Relaxed point defects in Ta5NC3 (Cm)

Each is one defect in a periodic cell, named by the atoms that it adds and removes. Nearby atoms may have rearranged, and its site needn't be the most stable one. Unless it was free, the lattice is the bulk crystal's, which may come from another functional.

Cu in place of one Ta atom (C24CuN8Ta39), relaxed in r2SCAN:
72
Lattice="9.8147 0 -0.005 -4.9042 8.8898 4.9246 19.6294 -17.7797 -0.01" pbc="T T T"
Ta 24.541 -15.561 -0.013
Ta 19.631 -13.399 -0.008
Ta 9.821 -8.888 -0.004
Ta 14.723 -6.664 -0.008
Ta 9.816 -4.376 -0.003
Ta 4.911 -2.215 -0.003
Cu 9.715 0.015 0.215
Ta 16.782 -8.888 0.915
Ta 21.672 -15.598 0.978
C 26.494 -15.561 0.995
Ta 16.739 -13.343 0.964
C 21.578 -13.347 0.998
C 16.69 -11.121 0.983
Ta 21.654 -11.12 0.964
C 11.763 -8.888 1.025
Ta 11.839 -6.657 0.97
C 16.69 -6.655 0.983
Ta 6.924 -4.433 0.969
C 11.763 -4.429 1.003
C 6.864 -2.215 1.005
Ta 11.858 -2.178 0.983
C 1.899 0.001 0.97
Ta 6.948 0.001 0.973
C 18.65 -8.888 1.947
C 18.646 -13.343 1.953
Ta 23.513 -13.332 1.999
Ta 18.618 -11.115 2.011
C 23.558 -11.109 1.96
Ta 13.71 -8.888 2.019
C 13.743 -6.668 1.965
Ta 18.617 -6.661 2.011
C 8.831 -4.433 1.958
Ta 13.698 -4.444 2.005
C 13.739 -2.228 1.959
Ta 3.91 0.002 2.02
C 8.8 0.001 2.023
C 3.924 2.231 1.964
Ta 8.764 -2.194 2.053
Ta 8.764 2.198 2.052
N 20.633 -11.123 2.933
Ta 15.731 -11.035 2.865
N 15.761 -8.889 2.877
Ta 20.576 -8.888 2.902
N 10.819 -6.653 2.938
Ta 15.731 -6.741 2.866
N 15.73 -4.463 2.945
Ta 10.787 -4.435 2.936
Ta 5.872 -2.225 2.923
N 10.823 -2.219 2.935
Ta 10.774 0.001 2.919
N 1.008 2.222 2.94
Ta 5.872 2.229 2.923
Ta 0.972 4.438 2.941
N 5.912 0.002 2.95
N 5.915 4.466 2.95
Ta 17.66 -8.888 3.939
C 22.636 -8.889 3.937
Ta 12.733 -6.702 3.928
C 17.648 -6.671 3.92
C 12.753 -4.459 3.924
Ta 17.679 -4.452 3.949
C 7.826 -2.232 3.938
Ta 12.774 -2.223 3.95
C 12.762 0.002 3.888
C 7.826 2.235 3.938
C 2.938 4.463 3.929
C -1.982 6.675 3.93
Ta 2.917 6.705 3.932
Ta 7.825 0.002 4.01
Ta 2.959 2.227 3.955
Ta 7.865 4.456 3.954
Ta 9.819 -2.221 4.917

Cu in place of one C atom (C23CuN8Ta40), relaxed in r2SCAN:
72
Lattice="9.8147 0 -0.005 -4.9042 8.8898 4.9246 19.6294 -17.7797 -0.01" pbc="T T T"
Ta 24.52 -15.541 -0.005
Ta 19.631 -13.325 -0.007
Ta 14.724 -11.088 -0.007
Ta 19.616 -8.89 0.009
Ta 14.724 -6.692 -0.007
Ta 9.816 -4.455 -0.002
Ta 4.89 -2.238 0.005
Ta 6.734 0 0.873
Ta 21.613 -15.572 0.962
C 26.493 -15.548 0.991
Ta 16.72 -13.323 0.959
C 21.577 -13.337 1.006
C 16.668 -11.113 0.998
Ta 21.637 -11.124 0.968
C 11.737 -8.89 1.031
Ta 16.73 -8.89 0.975
Ta 11.823 -6.655 0.973
C 16.668 -6.667 0.998
Ta 6.905 -4.457 0.964
C 11.762 -4.442 1.011
C 6.864 -2.232 1.001
Ta 11.798 -2.208 0.967
C 1.956 0 1.007
Cu 8.84 0 1.926
C 18.628 -13.295 1.965
Ta 23.502 -13.331 2
Ta 18.594 -11.11 1.998
C 23.541 -11.12 1.951
Ta 13.699 -8.89 1.966
C 18.637 -8.89 1.96
C 13.726 -6.659 1.956
Ta 18.594 -6.67 1.998
C 8.814 -4.485 1.97
Ta 13.687 -4.449 2.005
Ta 8.795 -2.369 2.03
C 13.721 -2.23 1.961
Ta 3.902 0 1.98
C 3.906 2.23 1.966
Ta 8.795 2.369 2.03
Ta 15.685 -11.14 2.934
N 15.76 -8.89 2.898
Ta 20.592 -8.89 2.926
Ta 15.685 -6.639 2.934
Ta 10.791 -4.457 2.933
N 15.726 -4.439 2.946
Ta 5.898 -2.219 2.915
Ta 5.898 2.219 2.915
Ta 0.976 4.457 2.938
N 20.636 -11.108 2.95
N 10.821 -6.672 2.955
N 10.841 -2.241 2.96
N 5.893 0 2.961
Ta 10.918 0 3.009
N 1.026 2.241 2.965
N 5.912 4.439 2.951
C 22.559 -8.89 3.895
C 17.65 -6.668 3.919
C 12.745 -4.446 3.925
C 7.837 -2.233 3.932
Ta 12.772 -2.23 3.943
C 12.813 0 3.931
Ta 2.958 2.23 3.948
C 7.837 2.233 3.932
C 2.93 4.446 3.93
C -1.98 6.668 3.929
Ta 17.698 -8.89 3.951
Ta 12.784 -6.68 3.965
Ta 17.669 -4.461 3.967
Ta 7.854 4.461 3.972
Ta 2.969 6.68 3.97
Ta 7.779 0 4.066
Ta 14.806 -8.89 4.735

Cu in place of one N atom (C24CuN7Ta40), relaxed in r2SCAN:
72
Lattice="9.8147 0 -0.005 -4.9042 8.8898 4.9246 19.6294 -17.7797 -0.01" pbc="T T T"
Ta 24.536 -15.583 -0.006
Ta 19.63 -13.345 -0.004
Ta 14.75 -11.132 -0.003
Ta 14.75 -6.643 -0.003
Ta 9.815 -4.431 0.001
Ta 4.907 -2.193 0.004
Ta 19.559 -8.888 0.163
Ta 16.756 -13.313 0.945
Ta 6.985 0.002 0.854
Ta 21.628 -15.538 0.97
C 26.496 -15.539 0.974
C 21.58 -13.327 0.993
C 16.673 -11.109 1.007
Ta 21.639 -11.101 0.951
C 11.768 -8.888 1.021
Ta 16.713 -8.888 0.979
Ta 11.824 -6.675 0.955
C 16.672 -6.667 1.007
Ta 6.942 -4.463 0.95
C 11.765 -4.448 0.997
C 6.867 -2.237 0.984
Ta 11.814 -2.238 0.975
C 1.896 0.002 1.009
C 23.553 -11.106 1.94
C 13.738 -6.67 1.945
C 13.711 -2.239 1.949
C 8.841 0.002 1.95
C 18.646 -13.34 1.957
Ta 23.494 -13.318 2.001
Ta 18.604 -11.13 1.999
Ta 13.702 -8.888 2.001
C 18.614 -8.888 2.008
Ta 18.604 -6.646 1.999
Ta 13.678 -4.458 2.005
C 8.831 -4.436 1.962
Ta 8.778 -2.216 2.022
Ta 3.776 0.002 1.96
C 3.897 2.243 1.954
Ta 8.779 2.22 2.021
Ta 15.695 -11.102 2.945
Ta 15.695 -6.673 2.944
Ta 10.786 -4.451 2.921
N 15.741 -4.491 2.938
Ta 5.881 -2.378 2.878
Ta 5.881 2.382 2.878
Ta 0.972 4.455 2.926
N 5.926 4.495 2.942
N 20.64 -11.118 2.955
N 15.728 -8.887 2.953
Ta 20.603 -8.888 2.954
N 10.825 -6.659 2.96
N 10.834 -2.227 2.956
Cu 5.888 0.002 2.982
Ta 10.77 0.002 2.953
N 1.019 2.231 2.961
C 22.594 -8.888 3.877
Ta 12.785 -6.653 3.949
C 17.659 -6.667 3.927
C 12.741 -4.442 3.914
C 7.85 -2.232 3.931
C 12.729 0.002 3.931
C 7.85 2.236 3.931
C 2.927 4.445 3.919
C -1.97 6.671 3.937
Ta 17.679 -8.888 3.961
Ta 17.686 -4.456 3.95
Ta 12.805 -2.205 3.963
Ta 7.981 0.002 4.016
Ta 2.989 2.209 3.968
Ta 7.87 4.46 3.954
Ta 2.971 6.657 3.954
Ta 14.738 -8.888 4.899
